Relaxed structures from a DFT study of Zr on B's site in Al7BN8 (Cm)

They can include metastable forms and reference structures, such as a clean host or a free molecule. Learned potentials proposed many of the starting structures, and made any amorphous part.

A periodic cell (Al42B5N48Zr, charge +1), relaxed in r2SCAN:
96
Lattice="9.7657 0 0.0055 4.8829 -9.1373 0.0027 -0.0177 0 -10.5579" pbc="T T T"
Al -0.002 -0.001 -10.557
Al 5.003 -6.08 -10.546
N 12.904 -6.097 -10.541
Al 9.886 -3.059 -10.543
N 8.021 -3.043 -10.543
N 3.115 -0.001 -10.5
Al 5.004 -0.001 -10.546
Al 7.365 -7.56 -9.74
N 10.4 -7.586 -9.685
Al 12.259 -7.592 -9.687
Al 2.483 -1.58 -9.743
N 5.516 -1.552 -9.687
Al 7.376 -1.548 -9.69
N 5.485 -7.631 -9.628
Al 2.486 -4.628 -9.649
N 10.371 -4.596 -9.622
N 5.489 -4.543 -9.626
Al 7.37 -4.514 -9.646
N 10.369 -1.508 -9.625
N 8.041 -7.404 -7.987
N 3.159 -1.736 -7.989
Al 4.844 -7.57 -7.878
Al 9.934 -7.524 -7.914
Al 4.941 -4.597 -7.857
Al 9.824 -4.543 -7.853
Al 5.052 -1.613 -7.916
Al 9.727 -1.568 -7.875
N 12.711 -7.5 -7.806
N 3.032 -4.775 -7.799
N 7.916 -4.365 -7.796
N 7.826 -1.64 -7.81
N 5.538 -6.111 -6.999
N 10.598 -6.054 -6.991
B 12.212 -6.089 -6.994
Al 7.376 -5.966 -6.992
Al 2.492 -3.174 -6.996
N 5.714 -3.084 -6.994
B 7.328 -3.052 -6.996
N 10.42 -3.027 -6.996
N 0.557 0 -7.016
Zr 2.635 0 -7.026
N 5.374 0 -6.991
Al 7.315 -0.001 -6.975
N 12.758 -6.096 -5.398
N 7.874 -3.043 -5.401
Al 4.884 -6.099 -5.275
N 8.003 -6.106 -5.259
N 3.12 -3.033 -5.263
Al 9.766 -3.039 -5.271
Al 9.889 -6.082 -5.246
Al 5.006 -3.057 -5.249
Al 0.023 0 -5.21
N 7.925 -0.001 -5.237
Al 4.968 -0.001 -5.148
N 3.082 -0.001 -5.03
N 5.501 -4.604 -4.363
Al 7.382 -4.589 -4.367
Al 2.499 -4.55 -4.371
N 10.384 -4.534 -4.36
N 5.488 -7.599 -4.346
N 10.403 -7.598 -4.325
Al 12.265 -7.62 -4.338
N 5.52 -1.54 -4.327
Al 7.382 -1.52 -4.34
N 10.371 -1.538 -4.344
Al 7.37 -7.534 -4.244
Al 2.487 -1.605 -4.248
Al 4.954 -7.624 -2.559
Al 9.851 -7.586 -2.553
Al 4.964 -4.565 -2.585
Al 9.846 -4.573 -2.582
Al 4.967 -1.552 -2.555
Al 9.839 -1.514 -2.556
N 12.812 -7.745 -2.507
N 7.933 -7.456 -2.453
N 7.931 -4.686 -2.539
N 3.049 -4.455 -2.542
N 3.049 -1.686 -2.457
N 7.931 -1.396 -2.51
N 5.716 -6.087 -1.738
B 7.357 -6.064 -1.712
N 10.444 -6.073 -1.713
Al 12.28 -6.088 -1.705
B 2.474 -3.078 -1.715
N 5.561 -3.065 -1.716
Al 7.397 -3.052 -1.708
N 10.599 -3.05 -1.734
N 0.679 0 -1.712
Al 2.516 -0.002 -1.692
N 5.708 0 -1.743
B 7.349 -0.002 -1.723
N 7.874 -6.038 -0.16
N 2.991 -3.104 -0.163
N 7.89 -0.002 -0.133
Al 9.774 -6.075 -0.01
Al 4.891 -3.064 -0.013

A periodic cell (Al42B5N48Zr, charge -1), relaxed in r2SCAN:
96
Lattice="9.7657 0 0.0055 4.8829 -9.1373 0.0027 -0.0177 0 -10.5579" pbc="T T T"
Al 5.009 -6.084 -10.533
N 12.91 -6.145 -10.516
Al 9.892 -3.052 -10.529
N 8.027 -2.991 -10.518
N 3.151 0 -10.501
Al 9.702 -0.001 -10.479
Al 7.394 -7.555 -9.739
N 10.438 -7.591 -9.682
Al 2.513 -1.584 -9.741
N 5.554 -1.543 -9.686
Al 12.336 -7.732 -9.607
N 5.534 -7.609 -9.638
Al 2.497 -4.655 -9.638
N 10.379 -4.597 -9.619
N 5.497 -4.539 -9.621
Al 7.382 -4.482 -9.633
N 10.418 -1.528 -9.634
Al 7.453 -1.404 -9.61
N 8.08 -7.402 -7.993
N 3.203 -1.738 -7.996
Al 4.772 -7.642 -7.915
Al 9.992 -7.514 -7.905
Al 5.113 -1.622 -7.907
Al 9.653 -1.493 -7.912
N 3.024 -4.715 -7.789
Al 4.929 -4.625 -7.85
Al 9.814 -4.512 -7.847
N 7.911 -4.422 -7.783
N 12.667 -7.308 -7.693
N 7.779 -1.827 -7.695
Al 7.411 0.001 -7.146
N 5.47 -9.135 -6.98
N 10.287 -9.136 -7.004
N 5.521 -6.155 -7.009
Al 7.361 -6.003 -6.992
N 10.57 -6.001 -6.97
B 12.206 -6.02 -6.967
Al 2.478 -3.134 -6.996
N 5.688 -3.137 -6.973
B 7.323 -3.117 -6.968
N 10.403 -2.98 -7.006
Zr 2.651 -0.002 -7.028
N 12.756 -6.043 -5.361
N 7.873 -3.093 -5.365
Al 4.88 -6.106 -5.279
Al 9.762 -3.03 -5.276
N 7.926 0.001 -5.301
Al 4.905 -9.136 -5.211
N 7.987 -6.112 -5.244
Al 9.872 -6.066 -5.244
Al 4.99 -3.071 -5.246
N 3.105 -3.025 -5.248
Al 5 0.001 -5.18
N 3.111 0 -5.01
Al 12.268 -7.611 -4.396
Al 7.386 -1.526 -4.399
N 5.491 -7.603 -4.336
N 10.403 -7.588 -4.344
N 5.495 -4.611 -4.348
Al 7.375 -4.601 -4.339
Al 2.492 -4.535 -4.342
N 10.378 -4.524 -4.346
N 5.521 -1.547 -4.347
N 10.375 -1.532 -4.334
Al 7.369 -7.547 -4.241
Al 2.486 -1.59 -4.244
N 12.815 -7.725 -2.581
Al 9.851 -7.585 -2.571
Al 4.966 -4.566 -2.571
Al 9.849 -4.569 -2.569
Al 4.968 -1.55 -2.574
N 7.934 -1.412 -2.583
Al 4.954 -7.631 -2.549
N 7.934 -4.684 -2.511
N 3.052 -4.454 -2.515
N 3.051 -1.686 -2.452
Al 9.838 -1.504 -2.547
N 7.935 -7.452 -2.448
N 10.569 -9.135 -1.789
B 7.361 0 -1.807
N 5.557 -9.136 -1.676
N 5.718 -6.083 -1.727
B 7.37 -6.054 -1.696
N 10.452 -6.078 -1.716
Al 12.291 -6.12 -1.689
B 2.488 -3.084 -1.699
N 5.569 -3.056 -1.719
N 10.602 -3.051 -1.724
Al 7.409 -3.017 -1.691
Al 2.512 0 -1.671
N 7.857 0 -0.353
N 7.901 -6.022 -0.155
N 3.02 -3.117 -0.159
Al 9.953 -9.136 0.004
Al 9.808 -6.087 0.001
Al 4.926 -3.049 -0.001

A periodic cell (Al42B5N48Zr, charge -3), relaxed in r2SCAN:
96
Lattice="9.7657 0 0.0055 4.8829 -9.1373 0.0027 -0.0177 0 -10.5579" pbc="T T T"
Al 5.005 -6.085 -10.552
Al 5.009 -0.019 -10.553
N 7.996 -9.127 -10.479
Al 14.567 -9.132 -10.468
N 7.992 -3.021 -10.508
Al 9.859 -3.045 -10.531
Al 12.317 -7.694 -9.684
N 10.423 -7.603 -9.702
Al 7.384 -7.543 -9.721
Al 2.492 -4.638 -9.706
Al 2.489 -1.569 -9.705
N 5.53 -1.558 -9.674
N 5.525 -7.597 -9.63
N 10.369 -4.593 -9.639
N 5.485 -4.549 -9.614
Al 7.367 -4.512 -9.627
Al 7.426 -1.453 -9.6
N 10.398 -1.531 -9.631
N 8.064 -7.396 -7.981
N 3.185 -1.725 -7.963
Al 4.748 -7.663 -7.915
Al 9.973 -7.51 -7.923
N 2.999 -4.701 -7.859
Al 9.794 -4.508 -7.864
Al 5.088 -1.627 -7.896
Al 9.625 -1.456 -7.914
N 12.632 -7.32 -7.786
Al 4.9 -4.639 -7.844
N 7.888 -4.425 -7.776
N 7.75 -1.824 -7.691
Al 12.297 -9.119 -7.121
Zr 7.532 -9.131 -7.016
N 10.289 -9.13 -7.006
N 5.488 -6.164 -6.984
Al 7.331 -6.008 -6.972
N 10.537 -5.997 -7.01
B 12.184 -6.015 -7.036
Al 2.464 -3.149 -6.989
N 5.67 -3.141 -6.97
B 7.302 -3.122 -6.953
N 10.383 -2.974 -7.019
N 0.597 -0.001 -6.959
N 12.707 -6.037 -5.552
N 7.874 -3.084 -5.366
N 12.8 -9.106 -5.279
Al 9.888 -6.063 -5.253
Al 9.769 -3.036 -5.273
Al 4.901 -9.134 -5.2
Al 9.902 -9.124 -5.163
Al 4.81 -6.107 -5.208
N 7.991 -6.116 -5.238
Al 4.974 -3.072 -5.238
N 3.09 -3.049 -5.237
N 3.128 -0.006 -5.004
N 5.514 -4.59 -4.364
N 10.39 -4.527 -4.355
Al 7.38 -1.515 -4.379
N 5.512 -7.628 -4.342
N 10.418 -7.576 -4.344
Al 12.32 -7.507 -4.318
Al 2.546 -4.643 -4.284
Al 7.376 -4.6 -4.327
N 5.512 -1.548 -4.341
N 10.357 -1.534 -4.322
Al 7.374 -7.556 -4.223
Al 2.474 -1.599 -4.234
Al 9.887 -7.601 -2.565
Al 4.827 -7.53 -2.585
Al 4.836 -4.678 -2.612
Al 9.883 -4.554 -2.571
Al 4.927 -1.587 -2.565
N 7.901 -1.49 -2.559
N 12.714 -7.967 -2.495
N 7.96 -4.699 -2.509
Al 9.797 -1.47 -2.531
N 7.961 -7.446 -2.437
N 2.959 -4.228 -2.442
N 3.013 -1.608 -2.437
Al 12.381 -6.109 -1.897
N 5.638 -0.056 -1.763
B 7.315 -0.087 -1.773
N 5.506 -9.077 -1.68
Al 7.351 -9.088 -1.665
N 5.788 -6.085 -1.7
B 7.389 -6.059 -1.689
N 10.492 -6.077 -1.742
N 5.524 -3.12 -1.738
Al 7.369 -3.081 -1.696
B 2.452 -2.991 -1.68
N 10.551 -2.996 -1.707
N 7.828 -0.062 -0.285
N 7.93 -6.028 -0.141
N 3.001 -3.062 -0.129
Al 9.832 -6.089 -0.033
N 12.925 -6.132 -0.047
Al 4.902 -3.063 -0.012

A periodic cell (Al42B5N48Zr, charge -3, atomic moments summing to 1.2 μB), relaxed in r2SCAN:
96
Lattice="9.7657 0 0.0055 4.8829 -9.1373 0.0027 -0.0177 0 -10.5579" pbc="T T T"
N 7.967 -9.128 -10.48
N 7.992 -3.059 -10.528
Al 9.857 -3.049 -10.538
Al 4.974 -0.015 -10.525
N 10.414 -7.596 -9.709
Al 12.27 -7.596 -9.739
Al 7.353 -7.533 -9.732
Al 2.483 -4.621 -9.706
Al 2.464 -1.575 -9.695
N 5.521 -1.56 -9.676
N 5.474 -7.617 -9.641
N 10.36 -4.594 -9.643
N 5.486 -4.548 -9.623
Al 7.367 -4.537 -9.628
Al 7.373 -1.564 -9.645
N 10.348 -1.507 -9.625
N 8.067 -7.222 -8.086
N 3.182 -1.87 -8.036
Al 4.878 -7.587 -7.857
Al 9.895 -7.533 -7.931
N 12.732 -7.511 -7.887
N 3.019 -4.782 -7.873
Al 4.919 -4.59 -7.852
Al 9.811 -4.558 -7.865
Al 5.011 -1.599 -7.898
N 7.907 -4.337 -7.781
N 7.847 -1.645 -7.787
Al 9.766 -1.538 -7.842
B 12.219 -6.099 -7.079
N 5.389 -9.133 -7.012
Zr 7.736 -9.109 -7.005
N 10.338 -9.13 -6.994
Al 12.244 -9.107 -6.955
N 5.523 -6.088 -6.975
N 10.59 -6.06 -7.038
Al 7.361 -5.957 -6.988
Al 2.494 -3.201 -6.992
N 5.722 -3.074 -6.992
N 10.417 -3.052 -6.999
B 7.337 -3.029 -6.99
N 12.734 -6.105 -5.609
N 7.895 -3.033 -5.389
N 8.009 -6.103 -5.253
Al 9.912 -6.108 -5.27
Al 9.79 -3.056 -5.265
Al 4.992 -3.041 -5.252
Al 4.944 -9.136 -5.237
N 12.828 -9.095 -5.194
Al 4.823 -6.1 -5.221
N 3.11 -3.088 -5.236
Al 9.832 -9.125 -5.15
N 3.116 -0.016 -4.841
N 5.507 -7.613 -4.351
N 5.521 -4.575 -4.376
Al 7.388 -4.584 -4.363
N 10.402 -4.559 -4.368
N 10.442 -7.594 -4.322
Al 12.341 -7.491 -4.26
Al 2.563 -4.698 -4.297
N 10.359 -1.552 -4.33
N 5.533 -1.54 -4.321
Al 7.391 -1.492 -4.333
Al 7.374 -7.55 -4.23
Al 2.483 -1.623 -4.23
Al 4.847 -7.552 -2.597
Al 9.884 -7.602 -2.559
Al 4.855 -4.636 -2.622
Al 9.88 -4.566 -2.588
Al 4.936 -1.575 -2.557
N 7.953 -4.686 -2.54
N 7.913 -1.47 -2.493
Al 9.813 -1.492 -2.55
N 12.745 -7.966 -2.398
N 7.953 -7.429 -2.433
N 2.975 -4.244 -2.446
N 3.025 -1.636 -2.422
Al 12.356 -6.092 -1.909
N 5.537 -9.093 -1.726
Al 7.379 -9.099 -1.692
N 5.749 -6.082 -1.722
B 7.375 -6.064 -1.712
N 10.475 -6.075 -1.732
N 5.526 -3.11 -1.725
Al 7.366 -3.096 -1.703
B 2.468 -3.003 -1.684
N 10.55 -3.011 -1.714
N 5.666 -0.052 -1.716
B 7.335 -0.083 -1.686
N 7.892 -6.024 -0.178
N 12.914 -6.092 -0.069
N 2.976 -3.063 -0.14
N 7.892 -0.056 -0.093
Al 4.896 -9.132 -0.002
Al 5.006 -6.077 -0.004
Al 9.794 -6.088 -0.033
Al 4.874 -3.06 -0.008

A periodic cell (Al42B5N48Zr, charge -2, atomic moments summing to 0.6 μB), relaxed in r2SCAN:
96
Lattice="9.7657 0 0.0055 4.8829 -9.1373 0.0027 -0.0177 0 -10.5579" pbc="T T T"
N 7.961 -9.129 -10.467
N 7.986 -3.057 -10.527
Al 9.851 -3.045 -10.54
Al 4.967 -0.014 -10.535
N 10.396 -7.592 -9.712
Al 12.257 -7.591 -9.75
Al 7.345 -7.539 -9.725
Al 2.476 -4.618 -9.709
Al 2.455 -1.57 -9.683
N 5.503 -1.559 -9.674
Al 7.359 -1.565 -9.654
N 5.467 -7.617 -9.635
N 10.355 -4.59 -9.645
N 5.48 -4.547 -9.624
Al 7.359 -4.532 -9.634
N 10.339 -1.505 -9.618
N 8.047 -7.299 -8.019
N 3.167 -1.81 -7.97
Al 4.838 -7.575 -7.869
Al 9.918 -7.516 -7.942
N 12.696 -7.511 -7.881
N 3.013 -4.772 -7.875
Al 4.915 -4.6 -7.854
Al 9.808 -4.544 -7.869
Al 5.028 -1.612 -7.903
Al 9.732 -1.543 -7.852
N 7.902 -4.349 -7.786
N 7.815 -1.643 -7.782
Zr 7.626 -9.105 -7.07
B 12.209 -6.098 -7.077
N 5.383 -9.127 -7.023
N 10.261 -9.125 -6.985
N 5.514 -6.098 -6.975
N 10.573 -6.05 -7.036
Al 7.352 -5.949 -6.97
Al 2.485 -3.211 -6.973
N 5.708 -3.082 -6.989
B 7.327 -3.034 -6.986
N 10.408 -3.039 -6.998
Al 12.209 -9.107 -6.95
N 12.722 -6.104 -5.609
N 7.885 -3.036 -5.391
N 8.013 -6.106 -5.251
Al 9.915 -6.09 -5.259
Al 9.783 -3.05 -5.26
Al 4.925 -9.135 -5.23
N 12.809 -9.097 -5.201
Al 4.814 -6.103 -5.214
N 3.113 -3.087 -5.231
Al 4.994 -3.056 -5.241
Al 9.846 -9.127 -5.126
N 3.11 -0.019 -4.945
N 5.506 -7.62 -4.355
N 5.522 -4.584 -4.372
Al 7.388 -4.59 -4.354
N 10.401 -4.547 -4.363
N 10.429 -7.59 -4.322
Al 12.333 -7.489 -4.257
Al 2.561 -4.693 -4.288
N 5.524 -1.544 -4.319
Al 7.387 -1.497 -4.327
N 10.359 -1.543 -4.335
Al 7.374 -7.56 -4.241
Al 2.482 -1.617 -4.24
Al 4.847 -7.558 -2.596
Al 9.881 -7.599 -2.553
Al 4.855 -4.636 -2.618
Al 9.877 -4.561 -2.584
Al 4.934 -1.577 -2.55
N 7.949 -4.695 -2.53
N 7.91 -1.47 -2.493
Al 9.811 -1.489 -2.55
N 12.741 -7.96 -2.4
N 7.95 -7.442 -2.439
N 2.975 -4.24 -2.438
N 3.024 -1.624 -2.432
Al 12.35 -6.089 -1.905
N 5.533 -9.094 -1.719
Al 7.372 -9.1 -1.684
N 5.745 -6.087 -1.72
B 7.366 -6.067 -1.714
N 10.47 -6.072 -1.732
N 5.525 -3.109 -1.723
Al 7.364 -3.096 -1.705
B 2.459 -2.998 -1.684
N 10.553 -3.005 -1.713
B 7.332 -0.078 -1.684
N 5.663 -0.049 -1.717
N 7.885 -6.033 -0.161
N 12.908 -6.089 -0.066
N 2.971 -3.052 -0.126
N 7.877 -0.053 -0.093
Al 4.883 -9.132 -0.002
Al 5 -6.077 -0.004
Al 9.787 -6.078 -0.039
Al 4.868 -3.065 -0.012

A periodic cell (Al42B5N48Zr, atomic moments summing to 0.6 μB), relaxed in r2SCAN:
96
Lattice="9.7657 0 0.0055 4.8829 -9.1373 0.0027 -0.0177 0 -10.5579" pbc="T T T"
Al 0.003 -0.001 -10.555
Al 4.997 -6.074 -10.544
N 12.899 -6.09 -10.541
Al 9.88 -3.063 -10.54
N 8.016 -3.049 -10.543
N 3.11 -0.001 -10.494
Al 5 0 -10.54
Al 7.355 -7.555 -9.726
N 10.415 -7.587 -9.693
Al 12.27 -7.591 -9.683
Al 2.473 -1.584 -9.727
N 5.53 -1.551 -9.696
Al 7.384 -1.549 -9.685
N 5.474 -7.623 -9.637
Al 2.483 -4.622 -9.641
N 10.366 -4.601 -9.622
N 5.484 -4.537 -9.625
Al 7.366 -4.518 -9.639
N 10.358 -1.515 -9.633
N 8.073 -7.306 -8.022
N 3.191 -1.833 -8.023
Al 4.862 -7.593 -7.867
Al 9.939 -7.517 -7.923
Al 4.932 -4.594 -7.854
Al 9.816 -4.545 -7.851
Al 5.055 -1.62 -7.925
Al 9.745 -1.545 -7.864
N 12.713 -7.5 -7.806
N 3.027 -4.79 -7.792
N 7.912 -4.35 -7.789
N 7.828 -1.641 -7.809
Zr 7.65 -9.135 -7.111
N 5.532 -6.103 -6.999
N 10.603 -6.053 -6.989
B 12.213 -6.096 -6.995
Al 7.37 -5.955 -6.99
Al 2.487 -3.183 -6.993
N 5.72 -3.086 -6.992
B 7.33 -3.045 -6.997
N 10.415 -3.035 -6.996
N 0.527 0 -7.021
N 5.383 0 -6.99
Al 7.327 -0.002 -6.967
N 12.76 -6.097 -5.393
N 7.877 -3.043 -5.396
Al 4.884 -6.101 -5.275
N 7.999 -6.103 -5.255
N 3.117 -3.037 -5.257
Al 5.002 -3.05 -5.251
Al 9.767 -3.038 -5.272
Al 9.885 -6.089 -5.248
Al 0.057 0 -5.238
N 7.938 -0.001 -5.228
Al 4.935 -0.001 -5.144
N 3.086 -0.002 -4.957
Al 2.497 -4.552 -4.371
N 5.499 -4.599 -4.364
Al 7.379 -4.588 -4.368
N 10.382 -4.539 -4.362
N 5.477 -7.595 -4.339
Al 7.361 -7.551 -4.252
N 10.409 -7.598 -4.324
Al 12.269 -7.625 -4.338
Al 2.478 -1.589 -4.254
N 5.527 -1.541 -4.326
Al 7.387 -1.514 -4.341
N 10.36 -1.543 -4.336
Al 4.951 -7.625 -2.559
Al 9.843 -7.587 -2.558
Al 4.959 -4.566 -2.588
Al 9.842 -4.573 -2.586
Al 4.96 -1.552 -2.56
Al 9.836 -1.513 -2.556
N 12.808 -7.745 -2.5
N 7.928 -4.679 -2.54
N 3.046 -4.461 -2.542
N 3.043 -1.697 -2.451
N 7.927 -1.396 -2.503
N 7.927 -7.445 -2.448
N 5.708 -6.084 -1.737
B 7.355 -6.066 -1.711
N 10.437 -6.073 -1.713
Al 12.273 -6.089 -1.703
B 2.472 -3.076 -1.713
N 5.553 -3.065 -1.716
Al 7.389 -3.052 -1.705
N 10.59 -3.054 -1.733
N 0.679 0 -1.712
Al 2.518 -0.002 -1.695
N 5.703 0 -1.742
B 7.348 -0.002 -1.719
N 7.866 -6.034 -0.167
N 2.983 -3.106 -0.169
N 7.895 -0.002 -0.133
Al 9.766 -6.082 -0.007
Al 4.882 -3.057 -0.01

A periodic cell (Al105B14N120Zr, charge +1), relaxed in r2SCAN:
240
Lattice="9.7746 -9.1373 5.2844 -9.7746 -9.1373 -5.2844 4.8652 -9.1373 -10.5552" pbc="T T T"
N -1.74 -20.028 -13.275
N -1.74 -16.522 -13.275
Al -4.917 -16.688 -13.162
Al 0.048 -22.891 -13.131
Al 0.048 -13.659 -13.13
N 0.824 -21.369 -12.268
Zr -2.26 -18.275 -12.299
N 0.472 -18.275 -12.266
N -4.246 -15.224 -12.273
N 0.824 -15.181 -12.268
Al -2.408 -15.083 -12.266
N 2.969 -21.334 -10.668
N 2.969 -15.216 -10.667
N -1.927 -12.177 -10.673
Al -4.917 -15.228 -10.552
N 3.112 -24.37 -10.525
Al 0.113 -21.331 -10.518
Al 4.864 -21.326 -10.546
N 3.071 -18.275 -10.533
N -1.776 -15.241 -10.533
Al 0.113 -15.219 -10.519
Al 4.863 -15.224 -10.546
Al -0.032 -12.175 -10.549
N 3.112 -12.18 -10.525
Al 4.858 -9.138 -10.548
Al 0.067 -18.275 -10.42
N -1.819 -18.274 -10.287
N 5.487 -25.908 -9.628
Al 2.47 -22.882 -9.634
N 5.484 -22.822 -9.626
N 0.629 -19.81 -9.596
Al 2.502 -19.788 -9.621
N 5.459 -19.82 -9.628
Al 2.502 -16.763 -9.62
N -4.295 -16.727 -9.625
N 0.63 -16.74 -9.596
N 5.46 -16.731 -9.628
N -4.284 -13.737 -9.64
Al -2.405 -13.726 -9.633
N 0.588 -13.671 -9.626
Al 2.47 -13.668 -9.633
N 5.484 -13.728 -9.626
N 0.581 -10.681 -9.632
Al 2.451 -10.692 -9.649
N 5.488 -10.642 -9.629
Al -2.416 -16.661 -9.511
Al 4.93 -22.84 -7.852
Al -4.827 -13.702 -7.862
Al 4.93 -13.71 -7.852
Al -4.823 -10.674 -7.864
Al 4.857 -10.724 -7.878
Al 0.053 -10.648 -7.852
N 3.018 -22.967 -7.793
N 7.905 -22.627 -7.792
N 7.9 -19.903 -7.792
Al 0.066 -19.822 -7.819
Al 4.939 -19.782 -7.842
Al 9.818 -19.798 -7.845
N 3.027 -19.674 -7.782
N 3.027 -16.877 -7.782
Al 4.939 -16.768 -7.841
Al 9.818 -16.752 -7.845
Al 0.066 -16.728 -7.819
N 7.9 -16.647 -7.792
N 7.905 -13.923 -7.792
N -1.858 -13.832 -7.793
Al 0.054 -13.716 -7.845
N 3.018 -13.583 -7.793
N -6.74 -10.789 -7.806
N 2.978 -10.805 -7.804
N -1.861 -10.534 -7.798
N 2.978 -7.47 -7.804
N -1.855 -16.593 -7.719
N 0.648 -21.333 -6.97
Al 2.487 -21.323 -6.967
N 5.687 -21.314 -7.008
B 7.326 -21.289 -7.004
N 10.415 -21.302 -6.976
N 0.805 -18.275 -7.001
B 2.442 -18.275 -6.983
N 5.525 -18.275 -6.981
Al 7.361 -18.275 -6.966
N 10.577 -18.275 -6.999
B 7.326 -15.261 -7.004
N -4.079 -15.23 -7.005
B -2.439 -15.228 -6.959
N 0.649 -15.217 -6.97
Al 2.487 -15.228 -6.967
N 5.687 -15.236 -7.008
N 10.415 -15.249 -6.976
Al 7.367 -12.329 -6.982
B -7.319 -12.213 -7.021
N -4.233 -12.19 -7.011
Al -2.395 -12.185 -6.984
N 0.798 -12.184 -7.006
B 2.417 -12.183 -6.995
N 5.528 -12.188 -6.989
N -4.075 -9.137 -7.027
B -2.44 -9.137 -7.009
N 0.648 -9.138 -6.994
Al 2.486 -9.138 -6.978
N 5.435 -9.138 -7.009
N -6.787 -12.232 -5.467
N 2.966 -18.275 -5.393
N 12.734 -18.275 -5.378
N -1.92 -15.22 -5.37
N 7.848 -15.235 -5.388
N 2.958 -12.174 -5.396
N -1.899 -9.137 -5.415
N 2.958 -6.1 -5.396
Al 4.866 -18.275 -5.267
Al -0.019 -15.226 -5.258
Al 9.743 -15.238 -5.265
Al -4.885 -12.198 -5.3
N -1.758 -12.194 -5.258
Al 0.111 -12.192 -5.252
Al 4.858 -12.184 -5.268
Al -4.744 -9.138 -5.27
Al -0.01 -9.137 -5.281
Al 0.111 -6.084 -5.252
N 3.128 -21.326 -5.247
Al 5.004 -21.319 -5.249
Al 0.119 -18.275 -5.238
N 8.001 -18.275 -5.245
Al 9.871 -18.275 -5.249
N 3.129 -15.224 -5.247
Al 5.004 -15.23 -5.249
N 7.998 -12.171 -5.249
N -6.64 -9.138 -5.242
N 3.059 -9.137 -5.226
Al 4.906 -9.137 -5.192
Al -7.276 -10.714 -4.484
Al -7.277 -7.561 -4.484
Al 2.487 -19.832 -4.363
N 5.486 -19.772 -4.353
Al 7.364 -19.763 -4.356
N 5.487 -16.777 -4.353
Al 7.365 -16.787 -4.356
Al 2.487 -16.717 -4.363
Al 12.226 -16.721 -4.365
N -4.289 -13.683 -4.351
Al -2.403 -13.67 -4.353
Al 2.481 -13.734 -4.368
N 5.49 -13.675 -4.355
N -4.236 -10.693 -4.404
Al -2.367 -10.688 -4.394
N -4.236 -7.583 -4.405
Al -2.367 -7.587 -4.394
Al 2.48 -4.541 -4.368
N 0.606 -19.825 -4.348
Al -2.399 -16.783 -4.348
N 0.607 -16.725 -4.349
N 10.356 -16.732 -4.347
N 0.604 -13.729 -4.349
Al 7.369 -13.687 -4.35
N 10.363 -13.742 -4.341
N 5.48 -10.684 -4.341
N 0.571 -10.64 -4.346
Al 2.447 -10.637 -4.347
N 0.571 -7.635 -4.346
Al 2.447 -7.637 -4.347
N 0.603 -4.546 -4.349
Al 7.358 -10.75 -4.227
Al 0.071 -16.763 -2.572
Al 9.828 -16.765 -2.568
Al 4.951 -16.737 -2.58
Al 0.067 -13.693 -2.576
Al 4.948 -13.708 -2.577
Al 9.828 -13.696 -2.561
Al -4.706 -10.758 -2.636
Al 0.038 -10.668 -2.567
Al 4.93 -10.649 -2.555
Al 0.038 -7.607 -2.567
Al 4.93 -7.625 -2.555
Al -4.706 -7.517 -2.637
Al 0.066 -4.583 -2.576
N -1.845 -16.881 -2.508
N 7.913 -16.877 -2.514
N 3.035 -16.623 -2.521
N 3.029 -13.814 -2.534
N -1.849 -13.583 -2.509
N 7.916 -13.579 -2.509
N -1.897 -10.775 -2.515
N 3.018 -10.531 -2.515
N 3.018 -7.744 -2.515
N -1.897 -7.5 -2.514
N -1.85 -4.692 -2.509
N 3.029 -4.461 -2.533
N 7.919 -10.819 -2.435
N 0.662 -18.275 -1.703
Al 2.503 -18.275 -1.712
Al -2.386 -15.237 -1.697
N 0.817 -15.223 -1.736
B 2.455 -15.2 -1.737
N 5.541 -15.222 -1.726
Al 7.379 -15.227 -1.7
N 10.572 -15.229 -1.722
B 12.192 -15.229 -1.711
B -2.429 -12.221 -1.697
N 0.642 -12.178 -1.711
Al 2.485 -12.176 -1.702
N 5.695 -12.181 -1.721
B 7.335 -12.183 -1.675
Al -2.449 -9.138 -1.697
N 0.798 -9.138 -1.729
B 2.436 -9.137 -1.71
N 5.535 -9.137 -1.704
Al 7.376 -9.137 -1.662
B -2.429 -6.054 -1.697
N 0.642 -6.097 -1.711
Al 2.485 -6.099 -1.702
N 0.816 -3.052 -1.736
Al -2.386 -3.038 -1.697
N 2.988 -15.18 -0.183
N 7.854 -12.192 -0.085
N 2.967 -9.137 -0.118
Al 0.118 -15.22 0.018
Al 4.889 -15.214 -0.015
N 8.016 -15.219 0.026
N 3.125 -12.166 0.022
Al 5.003 -12.176 0.032
Al 9.755 -12.187 0.026
Al 0.103 -9.138 0.024
Al 4.87 -9.138 0.015
N 3.125 -6.109 0.022
Al 5.003 -6.099 0.033
Al 0.119 -3.056 0.018
N 8.017 -9.138 0.055
Al 2.498 -13.653 0.908
N 5.485 -13.729 0.934
Al 7.371 -13.742 0.931
Al 2.482 -10.682 0.919
N 5.493 -10.632 0.934
Al 7.375 -10.63 0.936
Al 2.482 -7.593 0.919
N 5.494 -7.643 0.934
Al 2.498 -4.622 0.909
Al 9.846 -10.649 2.712
N 7.929 -10.532 2.776
B 7.342 -9.138 3.571
